Relaxed crystal structures

GdTa4O12 (Pm), relaxed in r2SCAN:
{"group": "Pm", "cell": {"a": 5.4, "b": 7.863, "c": 5.457, "beta": 90.64}, "sites": [["Gd", "1a", 0, 0, 0], ["Ta", "2c", 0.002, 0.2688, 0.5303], ["Ta", "2c", 0.5001, 0.2567, 0.0361], ["O", "1a", 0.5735, 0, 0.062], ["O", "1a", 0.9477, 0, 0.5343], ["O", "1b", 0.0915, 0.5, 0.5445], ["O", "1b", 0.4495, 0.5, 0.0144], ["O", "2c", 0.2049, 0.2065, 0.252], ["O", "2c", 0.2598, 0.1956, 0.7758], ["O", "2c", 0.7143, 0.281, 0.3278], ["O", "2c", 0.7888, 0.2528, 0.8262]]}

Ba3TaAs3O (Pnma), relaxed in r2SCAN:
{"group": "Pnma", "cell": {"a": 6.784, "b": 11.157, "c": 13.603}, "sites": [["Ba", "4c", 0.229, 0.25, 0.1288], ["Ba", "8d", 0.2448, 0.5462, 0.3694], ["Ta", "4c", 0.1616, 0.25, 0.5453], ["As", "4c", 0.2296, 0.25, 0.3674], ["As", "8d", 0.2379, 0.5566, 0.1181], ["O", "4c", 0.3872, 0.25, 0.948]]}

CrTiTaO6 (P42nm), relaxed in r2SCAN:
{"group": "P4_2nm", "cell": {"a": 4.63, "c": 8.977}, "sites": [["Cr", "2a", 0, 0, 0], ["Ti", "2a", 0, 0, 0.3312], ["Ta", "2a", 0, 0, 0.6671], ["O", "4c", 0.1956, 0.1956, 0.499], ["O", "4c", 0.1949, 0.1949, 0.1686], ["O", "4c", 0.1986, 0.1986, 0.8322]]}
